Relaxed point defects in PmMg2 (Fd-3m)

Each is one defect in a periodic cell, named by the atoms that it adds and removes. Nearby atoms may have rearranged, and its site needn't be the most stable one. Unless it was free, the lattice is the bulk crystal's, which may come from another functional.

One interstitial H atom (HMg8Pm4), relaxed in r2SCAN with the lattice free:
13
Lattice="4.3769 -4.3527 -0.0341 4.3109 4.2869 0.0412 0.0072 0.0755 8.6439" pbc="T T T"
Mg 2.255 -2.138 -0.006
Pm 5.46 -3.219 1.115
Mg 6.568 -0.01 2.172
Mg 4.375 2.16 2.19
Pm 3.32 -1.043 3.179
Mg 0.058 0.024 4.334
Mg 2.195 2.189 4.337
Pm 5.478 1.046 5.433
Mg 4.41 -2.179 6.47
Mg 2.246 0.047 6.467
H 3.896 1.17 6.999
Pm 3.284 3.219 7.638
Mg 4.42 0.072 8.64
